Relaxed structures from a DFT study of Y on Ru's site at the top of the slip by 1/3[-12-10] on (10-10) in Ru (P63/mmc)

They can include metastable forms and reference structures, such as a clean host or a free molecule. Learned potentials proposed many of the starting structures, and made any amorphous part.

A guest at one site (Ru143Y), relaxed in r2SCAN with the slip held:
144
Lattice="5.4086 -8.5252 0 5.4086 8.5252 0 0.2704 0 21.2724" pbc="T T T"
Ru 5.408 -5.328 0.712
Ru 2.704 -1.065 0.707
Ru 5.409 -1.065 0.711
Ru 8.113 -1.065 0.708
Ru 2.704 3.196 0.707
Ru 5.409 3.197 0.711
Ru 8.113 3.196 0.708
Ru 5.408 7.46 0.712
Ru 4.055 -3.196 1.484
Ru 6.762 -3.197 1.484
Ru 1.352 1.066 1.485
Ru 4.057 1.066 1.485
Ru 6.761 1.066 1.488
Ru 9.465 1.066 1.49
Ru 4.055 5.328 1.484
Ru 6.762 5.329 1.484
Ru 4.055 -5.326 3.034
Ru 6.76 -5.33 3.038
Ru 1.352 -1.064 3.038
Ru 4.056 -1.065 3.038
Ru 6.763 -1.068 3.033
Ru 9.463 -1.068 3.034
Ru 4.056 3.197 3.038
Ru 6.763 3.199 3.033
Ru 5.407 -7.46 3.824
Ru 2.704 -3.192 3.824
Ru 5.408 -3.197 3.812
Ru 8.112 -3.202 3.824
Ru 2.704 1.066 3.832
Ru 5.412 1.066 3.823
Ru 8.113 1.066 3.817
Ru 5.408 5.329 3.812
Ru 5.404 -5.326 5.379
Ru 5.413 -1.07 5.377
Ru 8.113 -1.076 5.392
Ru 2.705 -1.049 5.418
Ru 2.705 3.18 5.418
Ru 5.413 3.201 5.377
Ru 8.113 3.207 5.392
Ru 5.404 7.457 5.379
Ru 4.086 1.066 6.138
Ru 4.059 -3.215 6.163
Ru 6.76 -3.184 6.159
Ru 1.325 1.066 6.161
Ru 6.761 1.066 6.178
Ru 9.458 1.066 6.171
Ru 4.059 5.347 6.163
Ru 6.76 5.315 6.159
Ru 6.731 -5.252 7.641
Ru 1.323 -1.141 7.641
Ru 4.085 -1.145 7.635
Ru 4.085 3.277 7.635
Ru 4.054 -5.311 7.668
Ru 6.764 -1.09 7.66
Ru 9.463 -1.083 7.668
Ru 6.764 3.221 7.66
Ru 8.111 1.066 8.522
Ru 5.274 -7.46 8.572
Ru 2.698 -3.173 8.568
Ru 5.413 -3.194 8.603
Ru 8.106 -3.221 8.568
Ru 5.541 1.066 8.597
Ru 5.413 5.325 8.603
Y 2.712 1.066 8.687
Ru 4.349 -5.365 10.239
Ru 4.335 -1.082 10.247
Ru 7.02 -1.038 10.225
Ru 9.758 -1.029 10.239
Ru 4.335 3.213 10.247
Ru 7.02 3.169 10.225
Ru 7.011 -5.192 10.252
Ru 1.603 -1.202 10.252
Ru 5.739 -7.46 11.107
Ru 2.985 -3.222 11.136
Ru 5.655 -3.184 11.15
Ru 8.394 -3.172 11.136
Ru 5.654 1.066 11.139
Ru 8.383 1.066 11.124
Ru 5.655 5.316 11.15
Ru 2.967 1.066 11.266
Ru 5.679 -5.329 12.607
Ru 2.973 -1.094 12.608
Ru 5.68 -1.06 12.612
Ru 8.384 -1.053 12.596
Ru 2.973 3.225 12.608
Ru 5.68 3.191 12.612
Ru 8.384 3.185 12.596
Ru 5.679 7.46 12.607
Ru 4.324 -3.204 13.409
Ru 7.033 -3.19 13.401
Ru 1.619 1.066 13.433
Ru 4.327 1.066 13.433
Ru 7.034 1.066 13.396
Ru 9.737 1.066 13.392
Ru 4.324 5.335 13.409
Ru 7.033 5.321 13.401
Ru 4.326 -5.331 14.972
Ru 7.032 -5.322 14.977
Ru 1.623 -1.072 14.977
Ru 4.326 -1.071 14.979
Ru 7.032 -1.063 14.973
Ru 9.735 -1.063 14.972
Ru 4.326 3.202 14.979
Ru 7.032 3.194 14.973
Ru 8.385 1.066 15.749
Ru 5.679 -7.46 15.756
Ru 2.974 -3.199 15.754
Ru 5.68 -3.197 15.752
Ru 8.383 -3.195 15.754
Ru 2.974 1.066 15.759
Ru 5.678 1.066 15.755
Ru 5.68 5.328 15.752
Ru 5.678 -5.328 17.305
Ru 2.974 -1.067 17.306
Ru 5.68 -1.065 17.304
Ru 8.384 -1.064 17.304
Ru 2.974 3.198 17.306
Ru 5.68 3.197 17.304
Ru 8.384 3.196 17.304
Ru 5.678 7.459 17.305
Ru 4.326 -3.197 18.084
Ru 7.032 -3.196 18.085
Ru 1.621 1.066 18.085
Ru 4.328 1.066 18.085
Ru 7.034 1.066 18.086
Ru 9.734 1.066 18.086
Ru 4.326 5.329 18.084
Ru 7.032 5.327 18.085
Ru 4.328 -5.328 19.645
Ru 7.031 -5.328 19.645
Ru 1.623 -1.066 19.645
Ru 4.326 -1.066 19.645
Ru 7.031 -1.066 19.646
Ru 9.736 -1.066 19.645
Ru 4.326 3.197 19.645
Ru 7.031 3.197 19.646
Ru 5.681 -7.46 20.421
Ru 2.975 -3.197 20.416
Ru 5.679 -3.197 20.419
Ru 8.383 -3.197 20.416
Ru 2.974 1.066 20.418
Ru 5.678 1.066 20.42
Ru 8.383 1.066 20.413
Ru 5.679 5.328 20.419

A guest at one site (Ru143Y), relaxed in r2SCAN with the slip held:
144
Lattice="5.4086 -8.5252 0 5.4086 8.5252 0 0.2704 0 21.2724" pbc="T T T"
Ru 5.408 -5.328 0.702
Ru 2.704 -1.066 0.706
Ru 5.409 -1.065 0.705
Ru 8.113 -1.065 0.706
Ru 2.705 3.197 0.703
Ru 5.41 3.197 0.709
Ru 8.111 3.197 0.711
Ru 5.409 7.459 0.705
Ru 4.055 -3.198 1.482
Ru 6.76 -3.197 1.486
Ru 1.352 1.066 1.486
Ru 4.058 1.066 1.48
Ru 6.761 1.066 1.486
Ru 9.464 1.066 1.482
Ru 4.058 5.328 1.48
Ru 6.761 5.327 1.486
Ru 4.066 -5.328 3.042
Ru 1.353 -1.067 3.035
Ru 4.057 -1.067 3.033
Ru 6.762 -1.064 3.035
Ru 9.466 -1.065 3.033
Ru 4.046 3.197 3.04
Ru 6.76 3.197 3.033
Ru 6.759 -5.328 3.053
Ru 5.406 -7.469 3.82
Ru 2.707 -3.202 3.815
Ru 5.406 -3.187 3.82
Ru 8.114 -3.186 3.822
Ru 2.706 1.055 3.822
Ru 5.406 1.069 3.815
Ru 8.116 1.071 3.815
Ru 5.406 5.325 3.815
Ru 5.362 -5.328 5.346
Ru 2.745 3.197 5.338
Ru 2.72 -1.089 5.381
Ru 5.4 -1.049 5.378
Ru 8.128 -1.042 5.381
Ru 5.404 3.197 5.386
Ru 8.108 3.197 5.385
Ru 5.4 7.442 5.378
Ru 4.065 -3.21 6.205
Ru 6.768 -3.132 6.156
Ru 1.36 1.001 6.156
Ru 4.044 1.078 6.185
Ru 6.756 1.071 6.176
Ru 9.474 1.079 6.205
Ru 4.044 5.316 6.185
Ru 6.756 5.323 6.176
Ru 4.072 -1.061 7.634
Ru 9.481 -1.07 7.634
Ru 3.973 -5.328 7.705
Ru 1.361 -1.08 7.651
Ru 6.77 -1.052 7.651
Ru 4.122 3.197 7.682
Ru 6.766 3.197 7.661
Y 6.723 -5.328 7.829
Ru 5.358 -7.647 8.624
Ru 2.686 -3.148 8.556
Ru 5.358 -3.01 8.624
Ru 8.177 -3.024 8.621
Ru 2.769 0.893 8.621
Ru 8.094 1.017 8.556
Ru 5.413 1.053 8.563
Ru 5.413 5.341 8.563
Ru 4.375 -5.328 10.223
Ru 1.6 -1.054 10.234
Ru 7.008 -1.077 10.234
Ru 9.713 -1.107 10.236
Ru 4.304 -1.024 10.236
Ru 4.317 3.197 10.237
Ru 7.045 3.197 10.221
Ru 7.07 -5.328 10.414
Ru 5.668 -7.445 11.146
Ru 2.983 -3.208 11.114
Ru 5.668 -3.211 11.146
Ru 5.681 1.08 11.125
Ru 8.391 1.077 11.114
Ru 5.681 5.314 11.125
Ru 8.385 -3.209 11.155
Ru 2.976 1.078 11.155
Ru 5.67 -5.328 12.647
Ru 2.971 -1.07 12.596
Ru 5.674 -1.062 12.597
Ru 8.379 -1.061 12.596
Ru 5.687 3.197 12.607
Ru 8.383 3.197 12.602
Ru 5.674 7.456 12.597
Ru 2.993 3.197 12.65
Ru 4.322 -3.195 13.401
Ru 7.03 -3.187 13.41
Ru 1.621 1.056 13.41
Ru 4.332 1.059 13.404
Ru 7.032 1.064 13.392
Ru 9.731 1.064 13.401
Ru 4.332 5.335 13.404
Ru 7.032 5.33 13.392
Ru 4.326 -5.328 14.976
Ru 7.031 -5.328 14.98
Ru 1.621 -1.068 14.968
Ru 4.326 -1.066 14.966
Ru 7.03 -1.063 14.968
Ru 9.735 -1.065 14.966
Ru 4.33 3.197 14.974
Ru 7.034 3.197 14.963
Ru 5.678 -7.461 15.752
Ru 2.974 -3.197 15.751
Ru 5.678 -3.196 15.752
Ru 8.384 -3.195 15.752
Ru 2.976 1.064 15.752
Ru 5.68 1.067 15.751
Ru 8.383 1.066 15.751
Ru 5.68 5.327 15.751
Ru 5.678 -5.328 17.304
Ru 2.974 -1.066 17.302
Ru 5.679 -1.065 17.302
Ru 8.383 -1.065 17.302
Ru 2.976 3.197 17.303
Ru 5.683 3.197 17.309
Ru 8.38 3.197 17.306
Ru 5.679 7.459 17.302
Ru 4.326 -3.197 18.081
Ru 7.031 -3.196 18.081
Ru 1.622 1.064 18.081
Ru 4.328 1.066 18.081
Ru 7.032 1.065 18.078
Ru 9.734 1.066 18.081
Ru 4.328 5.328 18.081
Ru 7.032 5.329 18.078
Ru 4.33 -5.328 19.645
Ru 7.03 -5.328 19.643
Ru 1.623 -1.067 19.639
Ru 4.327 -1.066 19.642
Ru 7.031 -1.065 19.639
Ru 9.736 -1.066 19.642
Ru 4.324 3.197 19.646
Ru 7.031 3.197 19.638
Ru 5.681 -7.461 20.415
Ru 2.976 -3.198 20.418
Ru 5.681 -3.196 20.415
Ru 8.381 -3.196 20.415
Ru 2.973 1.065 20.415
Ru 5.678 1.067 20.418
Ru 8.385 1.067 20.418
Ru 5.678 5.327 20.418

A guest at one site (Ru143Y), relaxed in r2SCAN with the slip held:
144
Lattice="5.4086 -8.5252 0 5.4086 8.5252 0 0.2704 0 21.2724" pbc="T T T"
Ru 5.409 -5.328 0.705
Ru 2.704 -1.066 0.705
Ru 5.411 -1.067 0.7
Ru 8.11 -1.067 0.7
Ru 2.704 3.197 0.705
Ru 5.411 3.198 0.7
Ru 8.11 3.198 0.7
Ru 5.409 7.459 0.705
Ru 4.056 -3.197 1.475
Ru 6.761 -3.2 1.487
Ru 1.352 1.066 1.487
Ru 4.063 1.066 1.488
Ru 6.761 1.066 1.475
Ru 9.459 1.066 1.487
Ru 4.056 5.328 1.475
Ru 6.761 5.332 1.487
Ru 4.059 -5.322 3.028
Ru 4.054 -1.073 3.03
Ru 6.761 -1.065 3.036
Ru 9.467 -1.072 3.028
Ru 4.054 3.204 3.03
Ru 6.761 3.196 3.036
Ru 6.76 -5.34 3.053
Ru 1.352 -1.054 3.053
Ru 5.377 -7.46 3.764
Ru 2.703 -3.214 3.805
Ru 5.41 -3.181 3.805
Ru 8.111 -3.18 3.805
Ru 2.736 1.066 3.764
Ru 5.399 1.066 3.823
Ru 8.123 1.066 3.822
Ru 5.41 5.312 3.805
Ru 5.368 -5.251 5.373
Ru 2.746 -1.147 5.375
Ru 5.407 -1.087 5.394
Ru 8.113 -1.087 5.394
Ru 5.407 3.219 5.394
Ru 8.113 3.218 5.394
Ru 2.746 3.278 5.375
Ru 5.368 7.382 5.373
Ru 4.053 -3.202 6.215
Ru 6.758 -3.195 6.185
Ru 4.153 1.066 6.184
Ru 6.76 1.066 6.17
Ru 9.372 1.066 6.192
Ru 4.053 5.333 6.215
Ru 6.758 5.327 6.185
Y 1.36 1.066 6.285
Ru 4.088 -5.344 7.664
Ru 4.027 -1.066 7.659
Ru 6.764 -1.056 7.662
Ru 9.497 -1.049 7.664
Ru 4.027 3.197 7.659
Ru 6.764 3.188 7.662
Ru 6.755 -5.2 7.761
Ru 1.346 -1.194 7.761
Ru 2.704 -3.281 8.582
Ru 5.396 -3.1 8.576
Ru 8.113 -3.112 8.582
Ru 5.425 1.066 8.559
Ru 8.092 1.066 8.562
Ru 5.396 5.231 8.576
Ru 5.359 -7.46 8.695
Ru 2.784 1.066 8.705
Ru 4.325 -5.3 10.237
Ru 7.033 -1.056 10.23
Ru 9.734 -1.094 10.237
Ru 4.323 -1.038 10.236
Ru 4.323 3.17 10.236
Ru 7.033 3.188 10.23
Ru 7.034 -5.406 10.266
Ru 1.625 -0.988 10.266
Ru 2.967 -3.183 11.125
Ru 5.688 -3.206 11.119
Ru 8.375 -3.211 11.125
Ru 5.676 1.066 11.135
Ru 8.393 1.066 11.126
Ru 5.688 5.337 11.119
Ru 5.66 -7.46 11.185
Ru 2.984 1.066 11.191
Ru 5.674 -5.324 12.61
Ru 2.982 -1.069 12.619
Ru 5.678 -1.068 12.597
Ru 8.382 -1.069 12.597
Ru 2.982 3.201 12.619
Ru 5.678 3.2 12.597
Ru 8.382 3.201 12.597
Ru 5.674 7.455 12.61
Ru 4.329 -3.199 13.391
Ru 7.031 -3.195 13.394
Ru 1.62 1.066 13.41
Ru 4.336 1.066 13.418
Ru 7.031 1.066 13.391
Ru 9.726 1.066 13.412
Ru 4.329 5.33 13.391
Ru 7.031 5.326 13.394
Ru 4.326 -5.327 14.969
Ru 7.031 -5.326 14.971
Ru 1.622 -1.068 14.971
Ru 4.328 -1.068 14.969
Ru 7.031 -1.067 14.966
Ru 9.734 -1.066 14.969
Ru 4.328 3.199 14.969
Ru 7.031 3.199 14.966
Ru 2.976 -3.198 15.746
Ru 5.678 -3.196 15.748
Ru 8.384 -3.196 15.746
Ru 5.678 5.328 15.748
Ru 5.677 -7.46 15.753
Ru 2.976 1.066 15.752
Ru 5.681 1.066 15.753
Ru 8.381 1.066 15.752
Ru 5.678 -5.327 17.3
Ru 2.975 -1.067 17.299
Ru 5.68 -1.067 17.299
Ru 8.383 -1.067 17.298
Ru 2.975 3.198 17.299
Ru 5.68 3.198 17.299
Ru 8.383 3.198 17.298
Ru 5.678 7.459 17.3
Ru 4.327 -3.197 18.078
Ru 7.031 -3.199 18.075
Ru 1.622 1.066 18.079
Ru 4.328 1.066 18.08
Ru 7.031 1.066 18.074
Ru 9.734 1.066 18.079
Ru 4.327 5.328 18.078
Ru 7.031 5.33 18.075
Ru 4.328 -5.329 19.641
Ru 7.031 -5.329 19.64
Ru 1.623 -1.064 19.64
Ru 4.326 -1.065 19.641
Ru 7.031 -1.066 19.64
Ru 9.736 -1.065 19.641
Ru 4.326 3.196 19.641
Ru 7.031 3.198 19.64
Ru 5.678 -7.46 20.409
Ru 2.975 -3.197 20.411
Ru 5.679 -3.198 20.411
Ru 8.383 -3.197 20.411
Ru 2.975 1.066 20.41
Ru 5.678 1.066 20.414
Ru 8.385 1.066 20.416
Ru 5.679 5.329 20.411

A guest at one site (Ru143Y), relaxed in r2SCAN with the slip held:
144
Lattice="5.4086 -8.5252 0 5.4086 8.5252 0 0.2704 0 21.2724" pbc="T T T"
Ru 5.317 -5.328 0.71
Ru 2.704 -1.055 0.716
Ru 5.409 -1.065 0.692
Ru 8.113 -1.076 0.716
Y 2.704 3.197 0.704
Ru 5.5 3.197 0.71
Ru 8.113 3.197 0.732
Ru 5.409 7.459 0.692
Ru 4.053 -3.182 1.502
Ru 6.716 -3.118 1.535
Ru 1.308 0.987 1.535
Ru 4.101 0.988 1.535
Ru 6.764 1.051 1.502
Ru 9.461 1.051 1.502
Ru 6.764 5.343 1.502
Ru 4.101 5.406 1.535
Ru 4.061 -5.328 3.061
Ru 6.72 -5.328 3.132
Ru 1.357 -1.086 3.076
Ru 4.051 -1.085 3.076
Ru 6.765 -1.046 3.076
Ru 9.46 -1.046 3.076
Ru 4.098 3.197 3.132
Ru 6.756 3.197 3.061
Ru 2.704 -3.194 3.845
Ru 8.113 -3.205 3.823
Ru 2.704 1.074 3.823
Ru 8.113 1.063 3.845
Ru 5.408 -7.47 3.857
Ru 5.408 -3.186 3.857
Ru 5.41 1.055 3.857
Ru 5.41 5.339 3.857
Ru 5.402 -5.328 5.417
Ru 2.704 -1.062 5.413
Ru 5.408 -1.066 5.427
Ru 8.113 -1.07 5.413
Ru 2.704 3.197 5.414
Ru 5.416 3.197 5.418
Ru 8.112 3.197 5.421
Ru 5.408 7.459 5.427
Ru 4.053 -3.194 6.22
Ru 6.759 -3.198 6.213
Ru 1.351 1.067 6.213
Ru 4.058 1.067 6.213
Ru 6.764 1.063 6.22
Ru 9.461 1.063 6.22
Ru 4.058 5.327 6.213
Ru 6.764 5.331 6.22
Ru 4.054 -5.328 7.682
Ru 6.761 -5.328 7.687
Ru 1.355 -1.062 7.685
Ru 4.053 -1.062 7.685
Ru 6.763 -1.069 7.685
Ru 9.462 -1.069 7.685
Ru 4.055 3.197 7.687
Ru 6.764 3.197 7.682
Ru 5.408 -7.459 8.568
Ru 2.704 -3.197 8.571
Ru 5.408 -3.197 8.568
Ru 8.112 -3.201 8.572
Ru 2.704 1.07 8.572
Ru 5.41 1.067 8.568
Ru 8.113 1.065 8.571
Ru 5.41 5.327 8.568
Ru 4.326 -5.328 10.235
Ru 7.029 -5.328 10.234
Ru 1.622 -1.065 10.236
Ru 4.329 -1.067 10.235
Ru 7.03 -1.066 10.236
Ru 9.737 -1.065 10.235
Ru 4.329 3.197 10.232
Ru 7.03 3.197 10.237
Ru 5.679 -7.46 11.121
Ru 2.975 -3.196 11.119
Ru 5.679 -3.197 11.121
Ru 8.384 -3.196 11.119
Ru 2.975 1.065 11.119
Ru 5.679 1.066 11.121
Ru 8.383 1.064 11.119
Ru 5.679 5.328 11.121
Ru 5.68 -5.328 12.591
Ru 2.975 -1.065 12.588
Ru 5.679 -1.066 12.593
Ru 8.384 -1.066 12.588
Ru 2.975 3.197 12.588
Ru 5.677 3.197 12.593
Ru 8.383 3.197 12.585
Ru 5.679 7.46 12.593
Ru 4.327 -3.197 13.385
Ru 7.032 -3.196 13.382
Ru 1.624 1.065 13.382
Ru 4.326 1.065 13.383
Ru 7.031 1.065 13.384
Ru 9.736 1.066 13.385
Ru 4.326 5.329 13.383
Ru 7.031 5.328 13.384
Ru 7.029 -5.328 14.946
Ru 4.329 3.197 14.947
Ru 4.325 -5.328 14.956
Ru 1.624 -1.066 14.955
Ru 4.326 -1.066 14.955
Ru 7.032 -1.065 14.955
Ru 9.734 -1.065 14.955
Ru 7.033 3.197 14.955
Ru 5.677 -7.459 15.729
Ru 2.975 -3.198 15.736
Ru 5.677 -3.197 15.729
Ru 8.383 -3.197 15.735
Ru 2.975 1.066 15.735
Ru 5.681 1.066 15.729
Ru 8.383 1.067 15.736
Ru 5.681 5.328 15.729
Ru 5.682 -5.328 17.283
Ru 2.975 -1.072 17.285
Ru 5.679 -1.066 17.282
Ru 8.384 -1.059 17.285
Ru 2.974 3.197 17.293
Ru 5.676 3.197 17.284
Ru 8.383 3.197 17.278
Ru 5.679 7.46 17.282
Ru 4.328 -3.203 18.066
Ru 7.027 -3.182 18.064
Ru 1.619 1.051 18.064
Ru 4.331 1.051 18.064
Ru 7.03 1.071 18.067
Ru 9.736 1.071 18.066
Ru 4.331 5.343 18.064
Ru 7.03 5.323 18.067
Ru 4.332 -5.328 19.638
Ru 6.982 -5.328 19.561
Ru 1.605 -1.093 19.632
Ru 4.345 -1.093 19.631
Ru 7.013 -1.038 19.632
Ru 9.753 -1.038 19.631
Ru 4.376 3.197 19.56
Ru 7.026 3.197 19.638
Ru 5.695 -7.457 20.426
Ru 2.975 -3.196 20.418
Ru 5.695 -3.2 20.426
Ru 8.383 -3.106 20.361
Ru 2.975 0.975 20.361
Ru 5.663 1.069 20.426
Ru 8.383 1.065 20.418
Ru 5.663 5.325 20.426

A guest at one site (Ru143Y), relaxed in r2SCAN with the slip held:
144
Lattice="5.4086 -8.5252 0 5.4086 8.5252 0 0.2704 0 21.2724" pbc="T T T"
Ru 2.702 -1.083 0.741
Ru 5.411 -1.048 0.741
Ru 8.11 -1.048 0.741
Ru 5.401 3.197 0.722
Ru 8.12 3.197 0.722
Ru 5.411 7.442 0.741
Ru 5.366 -5.328 0.801
Ru 2.746 3.197 0.8
Ru 4.056 -3.188 1.519
Ru 6.761 -3.204 1.486
Ru 1.352 1.073 1.486
Ru 4.057 1.056 1.52
Ru 6.761 1.064 1.509
Ru 9.464 1.057 1.519
Ru 4.057 5.338 1.52
Ru 6.761 5.33 1.509
Ru 4.048 -5.328 3.062
Ru 6.761 -5.328 3.059
Ru 1.352 -1.06 3.058
Ru 4.057 -1.066 3.071
Ru 6.761 -1.071 3.058
Ru 9.465 -1.065 3.071
Ru 4.065 3.197 3.062
Ru 6.76 3.197 3.073
Ru 5.408 -7.46 3.845
Ru 2.7 -3.195 3.849
Ru 5.408 -3.197 3.845
Ru 8.114 -3.197 3.845
Ru 2.705 1.065 3.845
Ru 5.413 1.063 3.848
Ru 8.108 1.063 3.849
Ru 5.413 5.331 3.848
Ru 5.406 -5.328 5.42
Ru 2.705 -1.064 5.416
Ru 5.408 -1.067 5.416
Ru 8.114 -1.067 5.416
Ru 2.706 3.197 5.42
Ru 5.408 3.197 5.413
Ru 8.113 3.197 5.415
Ru 5.408 7.461 5.416
Ru 4.057 -3.196 6.207
Ru 6.76 -3.198 6.208
Ru 1.352 1.066 6.208
Ru 4.056 1.066 6.206
Ru 6.761 1.066 6.208
Ru 9.466 1.065 6.207
Ru 4.056 5.328 6.206
Ru 6.761 5.328 6.208
Ru 4.056 -5.328 7.678
Ru 6.761 -5.328 7.678
Ru 1.352 -1.064 7.681
Ru 4.057 -1.065 7.679
Ru 6.761 -1.067 7.681
Ru 9.465 -1.066 7.679
Ru 4.057 3.197 7.678
Ru 6.76 3.197 7.683
Ru 5.41 -7.461 8.564
Ru 2.706 -3.197 8.565
Ru 5.41 -3.196 8.564
Ru 8.111 -3.197 8.564
Ru 2.702 1.066 8.564
Ru 5.407 1.066 8.567
Ru 8.114 1.066 8.565
Ru 5.407 5.327 8.567
Ru 4.327 -5.328 10.229
Ru 7.031 -5.328 10.228
Ru 1.623 -1.066 10.226
Ru 4.327 -1.067 10.229
Ru 7.031 -1.065 10.226
Ru 9.735 -1.065 10.229
Ru 4.326 3.197 10.23
Ru 7.031 3.197 10.224
Ru 5.68 -7.461 11.114
Ru 2.973 -3.198 11.115
Ru 5.68 -3.196 11.114
Ru 8.382 -3.195 11.114
Ru 2.974 1.064 11.114
Ru 5.681 1.065 11.115
Ru 8.381 1.066 11.115
Ru 5.681 5.329 11.115
Ru 5.678 -5.328 12.577
Ru 2.974 -1.066 12.586
Ru 5.68 -1.065 12.586
Ru 8.382 -1.066 12.586
Ru 2.976 3.197 12.576
Ru 5.681 3.197 12.587
Ru 8.381 3.197 12.588
Ru 5.68 7.459 12.586
Ru 4.325 -3.197 13.373
Ru 7.031 -3.196 13.38
Ru 1.622 1.065 13.38
Ru 4.329 1.066 13.373
Ru 7.031 1.067 13.381
Ru 9.733 1.066 13.373
Ru 4.329 5.328 13.373
Ru 7.031 5.327 13.381
Ru 4.332 -5.328 14.945
Ru 1.623 -1.073 14.948
Ru 4.327 -1.065 14.944
Ru 7.031 -1.058 14.948
Ru 9.735 -1.066 14.944
Ru 4.322 3.197 14.945
Ru 7.031 3.197 14.942
Ru 7.031 -5.328 14.956
Ru 5.675 -7.476 15.729
Ru 2.976 -3.203 15.731
Ru 5.675 -3.181 15.729
Ru 8.387 -3.181 15.729
Ru 2.979 1.05 15.729
Ru 5.678 1.071 15.731
Ru 8.384 1.071 15.731
Ru 5.678 5.322 15.731
Ru 5.634 -5.328 17.213
Ru 3.02 3.197 17.212
Ru 2.992 -1.094 17.284
Ru 5.661 -1.037 17.284
Ru 8.401 -1.037 17.284
Ru 5.672 3.197 17.291
Ru 8.39 3.197 17.291
Ru 5.661 7.431 17.284
Ru 7.031 -3.107 18.018
Ru 1.623 0.976 18.018
Ru 4.343 -3.2 18.085
Ru 4.311 1.069 18.085
Ru 7.031 1.065 18.078
Ru 9.751 1.069 18.085
Ru 4.311 5.325 18.085
Ru 7.031 5.329 18.078
Ru 4.234 -5.328 19.641
Y 7.031 -5.328 19.634
Ru 1.623 -1.055 19.646
Ru 4.327 -1.065 19.621
Ru 7.031 -1.077 19.646
Ru 9.735 -1.066 19.621
Ru 4.42 3.197 19.64
Ru 7.031 3.197 19.664
Ru 2.97 -3.18 20.426
Ru 5.684 1.049 20.426
Ru 8.379 1.048 20.426
Ru 5.684 5.345 20.426
Ru 5.634 -7.538 20.461
Ru 5.634 -3.119 20.461
Ru 8.428 -3.119 20.461
Ru 3.02 0.988 20.461
